Relaxed point defects in InGa3Sb4 (Pmn21)

Each is one defect in a periodic cell, named by the atoms that it adds and removes. Nearby atoms may have rearranged, and its site needn't be the most stable one. Unless it was free, the lattice is the bulk crystal's, which may come from another functional.

One Sb vacancy (Ga18In6Sb23, charge +3), relaxed in r2SCAN:
47
Lattice="0 7.6121 -7.2498 8.7854 0 -7.2498 -8.7854 -7.6121 -7.2498" pbc="T T T"
Sb -0.032 -1.25 -18.888
Ga -0.035 1.294 -18.073
Sb -0.005 -6.243 -15.478
Sb -2.383 -2.631 -15.476
Sb 6.523 5.039 -15.464
Sb -0.006 1.477 -15.422
Sb -4.388 1.245 -15.326
Sb 4.403 1.25 -15.241
In -0.009 -1.283 -15.076
Ga -2.192 -5.096 -14.538
Ga -4.424 -1.276 -14.533
Ga 2.232 2.547 -14.475
Ga -2.246 2.552 -14.513
Sb -2.096 -5.063 -11.88
Sb 2.043 -5.067 -11.904
Sb -4.481 -1.311 -11.878
Sb -2.194 2.573 -11.863
Sb 4.485 -1.366 -11.83
Sb 2.181 2.58 -11.836
Sb 6.665 2.554 -11.824
Sb 4.416 6.216 -11.848
In -4.432 -6.356 -10.894
Ga -6.635 -2.562 -10.891
Ga 6.561 5.026 -10.889
Ga 2.21 5.094 -10.87
Ga -2.674 -2.797 -10.758
In -4.451 1.285 -10.786
In 4.41 1.254 -10.777
Ga 2.657 -2.85 -10.741
Ga -0.016 1.825 -10.718
Sb -6.415 -2.627 -8.217
Sb -2.293 -2.567 -8.185
Sb 2.336 -2.591 -8.171
Sb -0.008 1.443 -8.153
Sb 2.279 5.04 -8.214
Sb 4.388 1.237 -7.987
Ga -6.583 -5.105 -7.31
In 0.029 -1.247 -7.302
Ga -4.38 -1.283 -7.224
Ga 4.441 -1.3 -7.24
Ga -2.223 2.586 -7.219
Ga 2.228 2.581 -7.234
In 0.008 6.347 -7.221
Sb 2.09 2.587 -4.591
Sb 0.045 -1.241 -4.466
Ga -2.111 -2.55 -3.616
Ga -0.013 1.297 -3.635

One Sb vacancy (Ga18In6Sb23, charge -3), loosely relaxed in r2SCAN:
47
Lattice="0 7.6121 -7.2498 8.7854 0 -7.2498 -8.7854 -7.6121 -7.2498" pbc="T T T"
Sb -0.004 -1.145 -18.909
Ga -0.018 1.422 -18.099
Sb 6.502 5.059 -15.484
Sb -0.008 -6.149 -15.419
Sb -2.24 -2.471 -15.447
Sb 2.24 -2.474 -15.435
Sb 0.029 1.509 -15.438
Sb -4.39 1.307 -15.25
Sb 4.416 1.321 -15.294
Ga -2.224 -4.965 -14.478
Ga -4.407 -1.275 -14.483
Ga -2.2 2.62 -14.376
Ga 2.275 2.647 -14.387
In 0.001 -1.098 -14.29
Sb -2.135 -4.894 -11.798
Sb 2.069 -4.843 -11.797
Sb -4.436 -1.322 -11.807
Sb 4.448 -1.349 -11.8
Sb 1.9 2.436 -11.774
Sb 6.702 2.625 -11.837
Sb 4.395 6.249 -11.83
Ga -0.011 -1.468 -11.691
Sb -1.89 2.369 -11.744
Ga -6.631 -2.503 -10.851
In -4.391 1.412 -10.908
In 4.344 1.373 -10.902
Ga 2.194 4.955 -10.928
Ga 6.597 5.118 -10.867
In -4.411 -6.301 -10.835
Ga -2.155 -2.339 -10.835
Ga 2.132 -2.286 -10.829
Sb -0.008 1.446 -8.516
Sb -2.295 -2.526 -8.164
Sb 2.292 -2.497 -8.165
Sb 2.287 5.053 -8.226
Sb 4.391 1.33 -8.039
Ga 4.42 -1.234 -7.253
In -0.014 -1.09 -7.257
Ga -2.101 2.541 -7.274
Ga 2.093 2.538 -7.265
In -0.002 6.39 -7.253
Ga -6.58 -4.959 -7.212
Ga -4.394 -1.235 -7.223
Sb 2.079 2.608 -4.573
Sb 0.014 -1.251 -4.41
Ga -2.167 -2.682 -3.685
Ga -0.021 1.298 -3.586

One Sb vacancy (Ga18In6Sb23, charge +1), loosely relaxed in r2SCAN:
47
Lattice="0 7.6121 -7.2498 8.7854 0 -7.2498 -8.7854 -7.6121 -7.2498" pbc="T T T"
Sb -0.013 -1.35 -18.912
Ga -0.012 1.252 -18.698
Sb 0.009 -6.208 -15.457
Sb -2.165 -2.369 -15.395
Sb 2.129 -2.345 -15.405
Sb 6.496 4.998 -15.449
Sb 4.48 1.108 -15.26
Sb -4.409 1.268 -15.29
Ga -2.168 -4.956 -14.551
In -0.054 -0.306 -14.636
Ga -4.422 -1.297 -14.504
Ga -2.088 2.291 -14.474
Ga 2.25 2.362 -14.448
Sb -2.176 -4.991 -11.875
Sb 2.176 -5.007 -11.859
Sb -4.396 -1.427 -11.834
Sb 4.404 -1.446 -11.815
Sb -0.002 -1.206 -11.792
Sb -2.071 2.539 -11.807
Sb 2.069 2.539 -11.805
Sb 6.658 2.58 -11.775
Sb 4.37 6.186 -11.839
In -4.422 -6.391 -10.863
Ga -2.15 -2.508 -10.884
Ga 2.137 -2.523 -10.886
In 4.366 1.217 -10.86
Ga 2.154 5.042 -10.884
Ga -6.569 -2.551 -10.801
In -4.363 1.207 -10.849
Ga -0.015 1.241 -10.765
Ga 6.522 5.06 -10.793
Sb -2.215 -2.802 -8.222
Sb 2.238 -2.735 -8.219
Sb 2.287 4.991 -8.212
Sb 0 1.342 -8.121
Sb 4.382 1.233 -8.028
Ga -6.618 -4.886 -7.288
Ga 4.379 -1.365 -7.251
In 0.009 6.342 -7.258
Ga -4.348 -1.455 -7.231
In -0.019 -1.34 -7.218
Ga -2.185 2.549 -7.185
Ga 2.214 2.536 -7.2
Sb 2.102 2.589 -4.54
Sb -0.013 -1.253 -4.395
Ga -2.184 -2.577 -3.611
Ga -0.017 1.296 -3.615

One Sb vacancy (Ga18In6Sb23, charge -1), loosely relaxed in r2SCAN:
47
Lattice="0 7.6121 -7.2498 8.7854 0 -7.2498 -8.7854 -7.6121 -7.2498" pbc="T T T"
Sb -0.009 -1.372 -19.042
Ga 0.012 1.092 -18.061
Sb -0.008 -6.212 -15.454
Sb 6.492 4.989 -15.467
Sb -2.04 -2.312 -15.369
Sb 2.021 -2.298 -15.413
In 0.03 0.856 -15.416
Sb 4.46 1.16 -15.259
Sb -4.462 1.282 -15.268
Ga -2.134 -4.911 -14.464
Ga -4.354 -1.29 -14.471
Ga -2.138 2.33 -14.441
Ga 2.177 2.335 -14.425
Sb -0.025 -1.285 -11.977
Sb -2.042 -5.11 -11.801
Sb 2.06 -5.097 -11.825
Sb -4.378 -1.475 -11.801
Sb 4.34 -1.497 -11.809
Sb -2.096 2.509 -11.788
Sb 2.098 2.511 -11.783
Sb 6.66 2.529 -11.787
Sb 4.404 6.155 -11.791
Ga -2.094 -2.595 -10.873
Ga 2.04 -2.596 -10.871
In -4.411 1.192 -10.857
Ga 2.167 5 -10.864
In -4.377 -6.391 -10.848
Ga -6.617 -2.586 -10.816
Ga -0.014 1.127 -10.843
In 4.37 1.161 -10.835
Ga 6.598 5.018 -10.775
Sb -2.287 -2.785 -8.199
Sb 2.245 -2.745 -8.191
Sb 0.012 1.311 -8.172
Sb 2.342 4.973 -8.212
Sb 4.441 1.237 -8
In 0.037 6.321 -7.317
Ga -6.659 -4.86 -7.242
Ga -4.424 -1.401 -7.237
In -0.034 -1.359 -7.217
Ga 4.395 -1.364 -7.202
Ga -2.16 2.531 -7.205
Ga 2.233 2.506 -7.213
Sb 2.118 2.538 -4.549
Sb -0.017 -1.293 -4.384
Ga -2.222 -2.618 -3.623
Ga -0.012 1.263 -3.606

One Sb vacancy (Ga18In6Sb23, charge -2, atomic moments summing to 0.5 μB), loosely relaxed in r2SCAN:
47
Lattice="0 7.6121 -7.2498 8.7854 0 -7.2498 -8.7854 -7.6121 -7.2498" pbc="T T T"
Sb -0.01 -1.156 -18.919
Ga 0.004 1.405 -18.119
Sb -2.242 -2.47 -15.452
Sb 0.024 1.491 -15.462
Sb 6.506 5.061 -15.474
Sb -0.001 -6.143 -15.409
Sb 2.241 -2.473 -15.439
Sb 4.417 1.317 -15.271
Sb -4.387 1.309 -15.246
Ga -2.213 -4.956 -14.482
Ga -4.397 -1.271 -14.482
Ga -2.183 2.618 -14.406
Ga 2.249 2.647 -14.411
In 0.001 -1.103 -14.308
Sb -2.113 -4.901 -11.805
Sb 2.117 -4.86 -11.798
Sb 4.423 -1.371 -11.802
Sb -4.42 -1.336 -11.807
Sb -1.869 2.424 -11.769
Sb 1.878 2.46 -11.797
Sb 6.669 2.628 -11.833
Sb 4.384 6.248 -11.834
Ga -0.006 -1.477 -11.714
In 4.33 1.328 -10.879
In -4.35 1.363 -10.872
Ga 2.161 4.978 -10.918
Ga 6.583 5.117 -10.866
In -4.416 -6.301 -10.834
Ga -6.636 -2.499 -10.849
Ga -2.15 -2.365 -10.816
Ga 2.129 -2.333 -10.811
Sb -0.015 1.449 -8.521
Sb -2.292 -2.521 -8.155
Sb 2.285 -2.494 -8.157
Sb 2.289 5.056 -8.224
Sb 4.387 1.331 -8.028
Ga 4.419 -1.232 -7.254
In -0.014 -1.076 -7.254
Ga -2.1 2.546 -7.267
Ga 2.091 2.546 -7.266
In 0.004 6.395 -7.258
Ga -6.569 -4.949 -7.215
Ga -4.401 -1.238 -7.221
Sb 2.076 2.621 -4.577
Sb 0.001 -1.214 -4.411
Ga -2.158 -2.655 -3.66
Ga -0.038 1.323 -3.571

One Ga vacancy (Ga17In6Sb24, charge -3), relaxed in r2SCAN:
47
Lattice="0 7.6121 -7.2498 8.7854 0 -7.2498 -8.7854 -7.6121 -7.2498" pbc="T T T"
Sb 0.014 -1.223 -18.915
Ga 0.074 1.357 -18.11
Sb 6.545 5.076 -15.47
Sb 0.201 -6.055 -15.37
Sb -2.241 -2.624 -15.43
Sb 0.01 1.36 -15.438
Sb 4.403 1.266 -15.312
Sb -4.582 1.369 -15.171
Ga -4.297 -1.203 -14.557
Ga -2.253 2.463 -14.564
Ga -2.133 -5.156 -14.532
In 0.154 -1.347 -14.544
Ga 2.206 2.544 -14.496
Sb 2.042 -5.036 -12.138
Sb -4.391 -1.382 -11.865
Sb 4.365 -1.428 -11.869
Sb -2.155 2.548 -11.859
Sb -2.104 -5.063 -11.835
Sb 2.089 2.573 -11.822
Sb 6.673 2.571 -11.833
Sb 4.402 6.235 -11.808
Sb 0.031 -1.276 -11.676
Ga 2.172 -2.701 -10.887
Ga -2.2 -2.551 -10.896
In 4.375 1.225 -10.861
In -4.554 1.317 -10.915
Ga -0.051 1.282 -10.886
Ga -6.586 -2.513 -10.776
Ga 2.182 5.061 -10.843
Ga 6.611 5.066 -10.849
In -4.392 -6.329 -10.734
Sb -2.293 -2.596 -8.215
Sb 2.303 -2.579 -8.202
Sb -0.01 1.411 -8.215
Sb 2.325 5.071 -8.171
Sb -6.421 -2.867 -8.138
Sb 4.374 1.252 -8.02
Ga -4.467 -1.318 -7.325
Ga -2.218 2.585 -7.257
In 0.029 6.494 -7.266
In -0.004 -1.267 -7.249
Ga 4.408 -1.305 -7.233
Ga 2.194 2.583 -7.208
Sb 2.088 2.589 -4.542
Sb 0.001 -1.238 -4.41
Ga -2.208 -2.568 -3.656
Ga -0.043 1.303 -3.501

One Ga vacancy (Ga17In6Sb24, charge -2, atomic moments summing to 0.5 μB), relaxed in r2SCAN:
47
Lattice="0 7.6121 -7.2498 8.7854 0 -7.2498 -8.7854 -7.6121 -7.2498" pbc="T T T"
Sb 0.013 -1.217 -18.903
Ga 0.081 1.37 -18.115
Sb 6.538 5.064 -15.457
Sb 0.173 -6.023 -15.377
Sb -2.267 -2.596 -15.441
Sb 0.024 1.343 -15.446
Sb 4.394 1.231 -15.318
Sb -4.567 1.408 -15.199
Ga -2.168 -5.131 -14.526
In 0.112 -1.357 -14.514
Ga -4.338 -1.193 -14.532
Ga -2.236 2.463 -14.549
Ga 2.212 2.534 -14.488
Sb 2.042 -5.031 -12.16
Sb -4.387 -1.374 -11.853
Sb -2.154 2.544 -11.852
Sb -2.109 -5.056 -11.841
Sb 4.374 -1.437 -11.848
Sb 2.089 2.572 -11.82
Sb 6.668 2.569 -11.835
Sb 4.402 6.234 -11.807
Sb 0.04 -1.276 -11.662
Ga 2.18 -2.708 -10.878
Ga -2.186 -2.545 -10.894
In 4.373 1.225 -10.864
In -4.559 1.332 -10.914
Ga -0.047 1.286 -10.884
Ga 6.609 5.062 -10.856
In -4.389 -6.329 -10.755
Ga -6.584 -2.548 -10.83
Ga 2.185 5.058 -10.847
Sb -6.425 -2.814 -8.178
Sb -2.245 -2.605 -8.216
Sb 2.311 -2.59 -8.201
Sb -0.009 1.408 -8.216
Sb 2.31 5.084 -8.178
Sb 4.364 1.25 -8.026
Ga -4.404 -1.362 -7.288
Ga -2.215 2.565 -7.254
In 0.022 6.502 -7.255
In 0.025 -1.261 -7.234
Ga 4.408 -1.304 -7.229
Ga 2.189 2.589 -7.222
Sb 2.078 2.56 -4.564
Sb 0 -1.242 -4.4
Ga -2.203 -2.576 -3.638
Ga -0.054 1.296 -3.504

One In vacancy (Ga18In5Sb24, charge -3), relaxed in r2SCAN:
47
Lattice="0 7.6121 -7.2498 8.7854 0 -7.2498 -8.7854 -7.6121 -7.2498" pbc="T T T"
Sb 0.004 -1.239 -18.885
Ga -0.002 1.329 -18.02
Sb 6.505 5.046 -15.459
Sb 0.023 -6.177 -15.436
Sb 0.025 1.066 -15.365
Sb -1.966 -2.407 -15.315
Sb 1.984 -2.393 -15.346
Sb -4.375 1.239 -15.25
Sb 4.381 1.226 -15.282
Ga -2.078 2.493 -14.573
Ga 2.112 2.506 -14.574
Ga -2.188 -4.93 -14.526
Ga -4.267 -1.37 -14.524
Sb -0.024 -1.262 -12.026
Sb 2.09 -5.017 -11.851
Sb 4.352 -1.425 -11.853
Sb 2.069 2.55 -11.871
Sb -2.086 2.552 -11.863
Sb -2.095 -5.03 -11.832
Sb -4.376 -1.427 -11.836
Sb 6.673 2.594 -11.823
Sb 4.406 6.201 -11.812
Ga -2.102 -2.498 -10.896
Ga 2.049 -2.497 -10.907
Ga -0.024 1.162 -10.913
In 4.367 1.243 -10.883
In -4.411 1.257 -10.884
Ga 2.178 5.023 -10.878
In -4.393 -6.343 -10.835
Ga -6.584 -2.53 -10.748
Ga 6.59 5.061 -10.722
Sb -2.303 -2.597 -8.221
Sb 2.273 -2.58 -8.223
Sb 0.004 1.398 -8.227
Sb 2.316 5.042 -8.202
Sb 4.435 1.265 -8.036
Ga -6.528 -4.918 -7.296
Ga -4.489 -1.386 -7.305
Ga -2.211 2.54 -7.256
In -0.024 -1.267 -7.244
Ga 4.379 -1.299 -7.238
Ga 2.221 2.551 -7.246
In 0.021 6.38 -7.215
Sb 2.107 2.603 -4.57
Sb -0.013 -1.256 -4.4
Ga -2.232 -2.577 -3.635
Ga -0.012 1.308 -3.605

One interstitial Sb atom (Ga18In6Sb25, charge +1), relaxed in r2SCAN:
49
Lattice="0 7.6121 -7.2498 8.7854 0 -7.2498 -8.7854 -7.6121 -7.2498" pbc="T T T"
Sb -0.098 -1.212 -18.859
Ga -0.027 1.371 -18.146
Sb -2.376 -2.662 -15.458
Sb -0.01 1.429 -15.51
Sb -0.008 -6.279 -15.43
Sb 6.515 4.984 -15.39
Sb -4.395 1.191 -15.26
Sb 4.396 1.184 -15.222
In 0.009 -1.309 -14.85
Ga -2.205 -5.128 -14.483
Ga -2.219 2.498 -14.479
Ga 2.208 2.49 -14.471
Ga -4.443 -1.341 -14.446
Sb 1.388 -0.694 -12.245
Sb -1.408 -0.586 -12.227
Sb -2.118 -4.985 -11.836
Sb 2.113 -5.04 -11.843
Sb -4.629 -1.444 -11.796
Sb -2.136 2.538 -11.798
Sb 6.705 2.571 -11.811
Sb 2.213 2.683 -11.811
Sb 4.391 6.27 -11.819
Sb 4.607 -1.477 -11.745
Ga -6.785 -2.615 -10.88
Ga 6.524 5.056 -10.879
In -4.38 -6.312 -10.834
Ga -2.426 -2.572 -10.781
Ga 2.362 -2.634 -10.796
In -4.471 1.202 -10.795
In 4.439 1.225 -10.823
Ga 0.107 1.441 -10.786
Ga 2.232 5.141 -10.825
Sb -6.424 -2.679 -8.238
Sb -2.289 -2.612 -8.155
Sb 2.309 -2.642 -8.17
Sb 0.002 1.32 -8.158
Sb 2.266 4.981 -8.176
Sb 4.396 1.191 -8.005
Ga -6.588 -5.128 -7.239
Ga -4.367 -1.345 -7.157
In 0.023 -1.337 -7.227
Ga 4.396 -1.344 -7.221
Ga -2.204 2.5 -7.219
Ga 2.211 2.497 -7.235
In 0.001 6.3 -7.171
Sb 2.084 2.535 -4.576
Sb 0.073 -1.238 -4.404
Ga -0.008 1.283 -3.589
Ga -2.016 -2.564 -3.52

One interstitial Sb atom (Ga18In6Sb25, charge +3), relaxed in r2SCAN:
49
Lattice="0 7.6121 -7.2498 8.7854 0 -7.2498 -8.7854 -7.6121 -7.2498" pbc="T T T"
Sb -0.041 -1.334 -18.957
Ga -0.024 1.162 -18.144
Sb 0.004 -6.221 -15.478
Sb -2.315 -2.572 -15.486
Sb 6.485 5.028 -15.47
Sb 0.015 1.371 -15.407
Sb -4.403 1.23 -15.268
Sb 4.435 1.295 -15.291
Ga -4.423 -1.312 -14.571
Ga -2.152 -5.037 -14.528
In 0.012 -1.398 -14.494
Ga -2.242 2.51 -14.468
Ga 2.259 2.55 -14.457
Sb 2.099 -5.014 -11.854
Sb -4.583 -1.306 -11.927
Sb 4.579 -1.323 -11.891
Sb -2.142 -5.048 -11.838
Sb -2.105 2.559 -11.826
Sb 2.12 2.553 -11.822
Sb 6.711 2.579 -11.834
Sb 4.373 6.199 -11.815
Sb -0.029 -1.195 -11.642
Ga -2.482 -2.478 -10.957
Ga 2.398 -2.444 -10.985
Ga -6.657 -2.589 -10.892
In 4.432 1.313 -10.852
Ga 2.182 5.026 -10.888
Ga 6.555 5.035 -10.89
In -4.448 -6.379 -10.832
In -4.407 1.304 -10.836
Ga -0.004 1.364 -10.814
Sb 0.012 -3.612 -9.772
Sb -6.454 -2.598 -8.241
Sb -2.329 -2.59 -8.202
Sb 2.358 -2.558 -8.2
Sb 0.021 1.426 -8.185
Sb 2.267 5.027 -8.244
Sb 4.419 1.319 -8.035
Ga -6.598 -5.068 -7.286
In -0.004 6.356 -7.276
Ga -4.466 -1.203 -7.249
In 0.002 -1.194 -7.183
Ga 4.518 -1.178 -7.196
Ga -2.172 2.574 -7.224
Ga 2.224 2.582 -7.244
Sb 2.113 2.57 -4.599
Sb 0.025 -1.251 -4.379
Ga -2.121 -2.591 -3.61
Ga 0.009 1.307 -3.629

One interstitial Sb atom (Ga18In6Sb25, charge -1), loosely relaxed in r2SCAN:
49
Lattice="0 7.6121 -7.2498 8.7854 0 -7.2498 -8.7854 -7.6121 -7.2498" pbc="T T T"
Sb -0.263 -1.479 -18.919
Ga -0.003 0.969 -17.924
Sb 2.301 -2.258 -15.769
Sb 0.072 -6.072 -15.563
Sb -2.305 -2.552 -15.452
Sb 6.513 5.179 -15.47
Sb -4.335 1.345 -15.313
Sb 0.017 1.415 -15.336
Sb 4.454 1.37 -15.256
Ga -2.129 -5.026 -14.459
Ga -4.362 -1.219 -14.479
Ga -2.175 2.642 -14.481
Ga 2.228 2.617 -14.48
In 0.003 -1.283 -14.425
Sb 1.19 -4.018 -12.605
Sb -6.656 1.025 -12.196
Sb -4.223 -1.488 -11.857
Sb 4.36 -1.339 -11.886
Sb 6.594 2.48 -11.885
Sb -1.916 -5.146 -11.782
Sb -2.176 2.697 -11.823
Sb 2.095 2.657 -11.815
Sb 4.323 6.212 -11.818
Sb -0.062 -1.046 -11.587
Ga -6.617 -2.445 -11.131
In -4.318 -6.327 -10.878
Ga -2.077 -2.647 -10.856
Ga 2.17 -2.387 -10.862
Ga -0.072 1.486 -10.857
Ga 6.392 4.866 -10.861
In -4.309 1.199 -10.794
In 4.327 1.248 -10.83
Ga 2.121 5.121 -10.834
Sb -2.277 -2.503 -8.21
Sb 2.26 -2.527 -8.216
Sb 0.029 1.504 -8.201
Sb 2.282 5.135 -8.164
Sb 4.432 1.291 -8.002
Ga -6.442 -4.733 -7.589
Ga -4.391 -1.194 -7.307
Ga -2.161 2.689 -7.276
Ga 4.362 -1.274 -7.232
In -0.007 -1.165 -7.247
Ga 2.254 2.633 -7.229
In 0.019 6.539 -7.214
Sb 2.142 2.591 -4.585
Sb -0.041 -1.201 -4.421
Ga -0.028 1.35 -3.682
Ga -2.258 -2.446 -3.622

One interstitial Sb atom (Ga18In6Sb25, charge -3), loosely relaxed in r2SCAN:
49
Lattice="0 7.6121 -7.2498 8.7854 0 -7.2498 -8.7854 -7.6121 -7.2498" pbc="T T T"
Sb 0.032 -1.255 -18.668
Sb -2.23 -2.525 -15.554
Sb -0.045 1.54 -15.516
Sb 0.066 -6.207 -15.394
Sb 6.546 5.081 -15.369
Sb -4.33 1.238 -15.204
Sb 4.39 1.243 -15.228
In 0.16 -1.184 -14.723
Ga -4.33 -1.343 -14.488
Ga 2.183 2.599 -14.524
Ga -2.088 -4.911 -14.391
Ga -2.21 2.624 -14.384
Sb -2.254 -6.577 -12.294
Sb -1.041 -3.478 -12.072
Sb -4.645 -1.404 -11.856
Sb 0.38 -1.073 -11.882
Sb 2.138 2.57 -11.856
Sb 2.249 -5.002 -11.803
Sb 4.57 -1.401 -11.76
Sb 6.718 2.525 -11.814
Sb 4.37 6.335 -11.79
Sb -2.079 2.519 -11.736
Ga -6.752 -2.841 -11.022
Ga 6.531 5.053 -10.995
Ga -0.128 -5.714 -10.887
Ga 2.366 -2.514 -10.902
In 4.4 1.25 -10.871
Ga 2.283 5.012 -10.856
In -4.375 1.189 -10.79
Ga 0.066 1.334 -10.839
In -4.114 -5.424 -10.558
Ga -3.088 -3.035 -10.563
Sb -6.371 -2.631 -8.318
Sb 2.31 -2.543 -8.234
Sb 0.022 1.432 -8.197
Sb 2.291 5.054 -8.172
Sb -2.263 -2.503 -8.126
Sb 4.448 1.279 -8.085
Ga 2.269 2.542 -7.281
Ga -6.506 -5.039 -7.207
Ga -4.371 -1.315 -7.152
Ga 4.382 -1.285 -7.189
In 0.056 -1.217 -7.207
Ga -2.195 2.568 -7.221
In 0.042 6.37 -6.997
Sb 2.189 2.25 -4.638
Sb 0.075 -1.321 -4.371
Ga 0.014 1.225 -3.555
Ga -2.078 -2.598 -3.533

One interstitial Sb atom (Ga18In6Sb25, charge +2, atomic moments summing to 0.5 μB), relaxed in r2SCAN:
49
Lattice="0 7.6121 -7.2498 8.7854 0 -7.2498 -8.7854 -7.6121 -7.2498" pbc="T T T"
Sb -0.039 -1.342 -18.951
Ga -0.079 1.165 -18.172
Sb -0.009 -6.213 -15.476
Sb -2.302 -2.564 -15.478
Sb 6.527 5.059 -15.458
Sb 0.021 1.374 -15.405
Sb -4.412 1.255 -15.256
Sb 4.433 1.303 -15.296
Ga -4.414 -1.297 -14.566
Ga -2.194 -5.04 -14.549
In 0.022 -1.387 -14.478
Ga -2.235 2.533 -14.472
Ga 2.263 2.586 -14.466
Sb -2.188 -5.064 -11.877
Sb -4.581 -1.316 -11.928
Sb 4.558 -1.337 -11.895
Sb 2.076 -4.994 -11.842
Sb -2.12 2.564 -11.823
Sb 2.111 2.566 -11.825
Sb 6.683 2.576 -11.843
Sb 4.403 6.21 -11.788
Sb -0.032 -1.214 -11.63
Ga -2.462 -2.508 -10.984
Ga -6.656 -2.596 -10.898
Ga 2.386 -2.422 -10.907
In 4.407 1.298 -10.855
Ga 2.198 5.04 -10.888
Ga 6.561 5.03 -10.873
In -4.462 -6.37 -10.823
In -4.428 1.297 -10.846
Ga -0.01 1.356 -10.823
Sb 0.025 -3.694 -9.785
Sb -6.449 -2.585 -8.244
Sb -2.307 -2.575 -8.229
Sb 2.415 -2.505 -8.165
Sb 0.018 1.423 -8.188
Sb 2.298 5.017 -8.244
Sb 4.412 1.275 -8.043
Ga -6.613 -5.053 -7.277
Ga -4.44 -1.208 -7.26
In 0.04 6.358 -7.274
In 0.042 -1.212 -7.209
Ga 4.524 -1.214 -7.162
Ga -2.168 2.591 -7.243
Ga 2.237 2.564 -7.248
Sb 2.089 2.556 -4.601
Sb 0.026 -1.257 -4.394
Ga -2.13 -2.581 -3.601
Ga -0.019 1.3 -3.632

One interstitial Sb atom (Ga18In6Sb25, charge -2, atomic moments summing to 0.5 μB), relaxed in r2SCAN:
49
Lattice="0 7.6121 -7.2498 8.7854 0 -7.2498 -8.7854 -7.6121 -7.2498" pbc="T T T"
Sb 0.022 -1.23 -18.781
Ga -0.038 1.5 -18.146
Sb 0.091 -6.2 -15.451
Sb -2.201 -2.499 -15.518
Sb -0.028 1.49 -15.486
Sb 6.553 5.085 -15.401
Sb -4.335 1.241 -15.175
Sb 4.419 1.253 -15.235
Ga -2.094 -4.969 -14.512
Ga -4.337 -1.346 -14.488
In 0.148 -1.174 -14.532
Ga 2.207 2.595 -14.542
Ga -2.196 2.63 -14.4
Sb -2.39 -6.619 -12.335
Sb -1.037 -3.791 -12.124
Sb 2.157 2.591 -11.866
Sb 2.255 -5.028 -11.778
Sb -4.485 -1.379 -11.837
Sb 4.512 -1.382 -11.774
Sb -2.02 2.581 -11.754
Sb 6.721 2.587 -11.807
Sb 4.337 6.333 -11.798
Sb 0.153 -1.158 -11.713
Ga -6.635 -2.62 -10.901
Ga 2.287 -2.496 -10.922
In 4.415 1.28 -10.862
Ga 2.233 5.029 -10.868
Ga 6.513 5.104 -10.942
In -4.29 1.242 -10.8
Ga 0.103 1.349 -10.844
Ga -3.042 -3.159 -10.574
In -4.224 -5.483 -10.548
Sb 2.32 -2.547 -8.253
Sb -6.399 -2.586 -8.225
Sb -2.241 -2.513 -8.151
Sb 0.034 1.453 -8.195
Sb 2.304 5.053 -8.195
Sb 4.424 1.266 -8.048
Ga 2.256 2.572 -7.252
Ga -6.509 -5.036 -7.185
Ga -4.337 -1.3 -7.168
Ga 4.395 -1.326 -7.189
In 0.071 -1.207 -7.239
Ga -2.183 2.584 -7.22
In 0.05 6.388 -7.109
Sb 2.115 2.489 -4.609
Sb 0.057 -1.269 -4.402
Ga -2.106 -2.544 -3.562
Ga 0.021 1.274 -3.604

One interstitial Ga atom (Ga19In6Sb24, charge +1), relaxed in r2SCAN:
49
Lattice="0 7.6121 -7.2498 8.7854 0 -7.2498 -8.7854 -7.6121 -7.2498" pbc="T T T"
Sb -0.018 -1.304 -18.963
Ga -0.01 1.225 -18.176
Sb 0.007 -6.231 -15.487
Sb -2.299 -2.596 -15.492
Sb 0.014 1.352 -15.462
Sb 6.501 5.033 -15.506
Sb -4.385 1.23 -15.307
Sb 4.412 1.261 -15.321
Ga -4.398 -1.316 -14.552
Ga -2.185 -5.075 -14.542
In 0.004 -1.34 -14.502
Ga -2.212 2.532 -14.523
Ga 2.235 2.545 -14.498
Sb -2.129 -5.045 -11.864
Sb 2.105 -5.013 -11.873
Sb -4.483 -1.369 -11.898
Sb 4.466 -1.364 -11.888
Sb -2.108 2.567 -11.867
Sb 6.694 2.571 -11.871
Sb 4.391 6.197 -11.854
Sb 2.115 2.559 -11.85
Sb -0.01 -1.229 -11.672
In -4.423 -6.375 -10.88
Ga -6.629 -2.58 -10.901
Ga -2.311 -2.498 -10.942
Ga 2.271 -2.49 -10.931
In -4.41 1.277 -10.884
Ga -0.012 1.327 -10.882
In 4.414 1.282 -10.882
Ga 2.183 5.042 -10.914
Ga 6.572 5.037 -10.903
Ga -0.014 -3.748 -9.74
Sb 2.296 5.024 -8.26
Sb -6.474 -2.592 -8.246
Sb -2.3 -2.57 -8.229
Sb 2.317 -2.566 -8.216
Sb 0.013 1.413 -8.231
Sb 4.406 1.258 -8.062
Ga -6.579 -5.069 -7.294
Ga -4.414 -1.275 -7.273
Ga 4.445 -1.274 -7.259
Ga -2.19 2.563 -7.281
Ga 2.223 2.563 -7.277
In 0.012 6.332 -7.288
In 0.006 -1.221 -7.235
Sb 2.107 2.567 -4.618
Sb 0.009 -1.248 -4.419
Ga -2.171 -2.567 -3.659
Ga -0.004 1.303 -3.645
